Relaxed surfaces of ScCo2Sb (Fm-3m)

Miller indices refer to the conventional cell with roughly a = 6.2 Å. A slab's termination, or an adsorbate's site, needn't be the most stable one. Unless it was free, the lattice is the bulk crystal's, which may come from another functional.

A (110) slab (10 Co, 5 Sb and 5 Sc atoms, net moment 9.7 μB), relaxed in r2SCAN:
20
Lattice="4.3712 0 0 0 6.1818 0 0 0 23.6424" pbc="T T F"
Sc 0 0 7.395
Sb 0 3.091 7.381
Co 2.186 1.615 7.574
Co 2.186 4.567 7.574
Sb 2.186 0 9.617
Co 0 1.521 9.616
Co 0 4.661 9.616
Sc 2.186 3.091 9.664
Sc 0 0 11.821
Co 2.186 1.525 11.821
Sb 0 3.091 11.821
Co 2.186 4.657 11.821
Sb 2.186 0 14.026
Co 0 1.521 14.027
Sc 2.186 3.091 13.979
Co 0 4.661 14.027
Co 2.186 1.615 16.069
Co 2.186 4.567 16.069
Sc 0 0 16.247
Sb 0 3.091 16.262

A (331) slab (32 Co, 16 Sb and 16 Sc atoms, net moment 32.1 μB), relaxed in r2SCAN:
64
Lattice="8.7424 0 0 2.1856 9.5268 0 0 0 26.2456" pbc="T T F"
Sc 2.189 9.378 7.573
Sb 2.194 6.419 7.992
Sb 6.55 6.478 8.123
Co 4.323 7.806 8.065
Co 8.794 7.795 8.058
Co 4.351 5.151 8.641
Co 8.761 5.179 8.648
Sc 2.155 3.516 8.797
Sc 6.589 3.529 8.788
Co 4.372 2.01 9.304
Co 8.741 1.956 9.255
Sb 2.207 0.494 9.507
Sb 6.535 0.494 9.503
Co 6.557 8.55 9.802
Co 2.184 8.52 9.942
Sc 4.361 7.023 10.376
Sc 8.751 7.024 10.377
Co 2.186 5.482 10.641
Co 6.558 5.486 10.63
Sb 4.367 4.01 10.969
Sb 8.747 4.002 10.972
Co 2.184 2.523 11.317
Co 6.558 2.535 11.301
Sc 4.369 0.994 11.682
Sc 8.745 0.993 11.692
Co 4.369 9.051 12.065
Co 8.745 9.053 12.057
Sb 2.186 7.505 12.447
Sb 6.556 7.52 12.423
Co 4.378 6.002 12.812
Co 8.735 5.995 12.805
Sc 2.187 4.511 13.122
Sc 6.555 4.514 13.123
Co 4.365 3.023 13.434
Co 8.75 3.03 13.441
Sb 2.186 1.505 13.823
Sb 6.557 1.521 13.799
Co 2.183 9.499 14.188
Co 6.559 9.501 14.181
Sc 4.374 8.031 14.564
Sc 8.74 8.032 14.553
Co 2.184 6.49 14.945
Co 6.558 6.502 14.928
Sb 4.375 5.015 15.277
Sb 8.738 5.023 15.274
Co 2.184 3.539 15.616
Co 6.557 3.544 15.604
Sc 4.381 2.003 15.87
Sc 8.733 2.002 15.869
Co 6.558 0.505 16.304
Co 2.185 0.475 16.443
Sb 2.207 8.531 16.743
Sb 6.535 8.531 16.739
Co 4.37 7.015 16.942
Co 8.744 7.069 16.99
Sc 6.588 5.509 17.449
Sc 2.153 5.497 17.458
Co 8.724 3.846 17.597
Co 4.391 3.874 17.604
Sb 2.192 2.548 18.122
Co 4.42 1.22 18.181
Co 8.691 1.231 18.188
Sb 6.548 2.606 18.254
Sc 8.739 9.174 18.673

A (111) slab (12 Co, 6 Sb and 6 Sc atoms, net moment 11.3 μB), relaxed in r2SCAN:
24
Lattice="4.3712 0 0 0 7.5711 0 0 0 25.6072" pbc="T T F"
Sc 0 0.035 7.573
Co 2.186 6.319 8.48
Co 0 2.416 8.61
Sb 2.186 1.289 9.178
Sb 0 5.007 9.174
Co 2.186 3.814 10.045
Co 0 7.56 10.132
Sc 0 2.522 11.041
Sc 2.186 6.306 11.031
Co 2.186 1.256 11.899
Co 0 5.048 11.89
Sb 0 0 12.804
Sb 2.186 3.786 12.804
Co 0 2.523 13.718
Co 2.186 6.316 13.708
Sc 2.186 1.265 14.576
Sc 0 5.049 14.567
Co 0 0.011 15.475
Co 2.186 3.757 15.562
Sb 0 2.564 16.433
Sb 2.186 6.282 16.429
Co 0 5.155 16.998
Co 2.186 1.252 17.128
Sc 0 7.536 18.034

A (221) slab (20 Co, 10 Sb and 10 Sc atoms, net moment 20.7 μB), relaxed in r2SCAN:
40
Lattice="4.3712 0 0 0 13.1136 0 0 0 25.203" pbc="T T F"
Co 2.186 4.238 7.642
Sb 0 2.806 7.936
Sc 2.186 9.578 8.069
Co 2.186 1.513 8.583
Co 0 8.02 8.621
Sb 2.186 6.581 8.896
Sc 0 13.018 8.923
Co 0 5.104 9.381
Co 2.186 11.644 9.597
Sb 0 10.23 9.993
Sc 2.186 3.646 10.089
Co 0 2.143 10.519
Co 2.186 8.765 10.547
Sb 2.186 0.713 11.055
Sc 0 7.279 11.059
Co 2.186 5.848 11.556
Co 0 12.403 11.553
Sb 0 4.369 12.074
Sc 2.186 10.927 12.103
Co 2.186 2.897 12.626
Co 0 9.488 12.577
Sc 0 1.458 13.1
Sb 2.186 8.016 13.129
Co 0 6.537 13.647
Co 2.186 13.095 13.65
Sc 2.186 5.106 14.144
Sb 0 11.672 14.148
Co 0 3.621 14.656
Co 2.186 10.242 14.684
Sc 0 8.739 15.114
Sb 2.186 2.155 15.21
Co 0 0.741 15.606
Co 2.186 7.281 15.822
Sb 0 5.804 16.307
Sc 2.186 12.481 16.28
Co 2.186 4.365 16.582
Co 0 10.872 16.62
Sc 0 2.807 17.134
Sb 2.186 9.579 17.267
Co 0 8.147 17.561
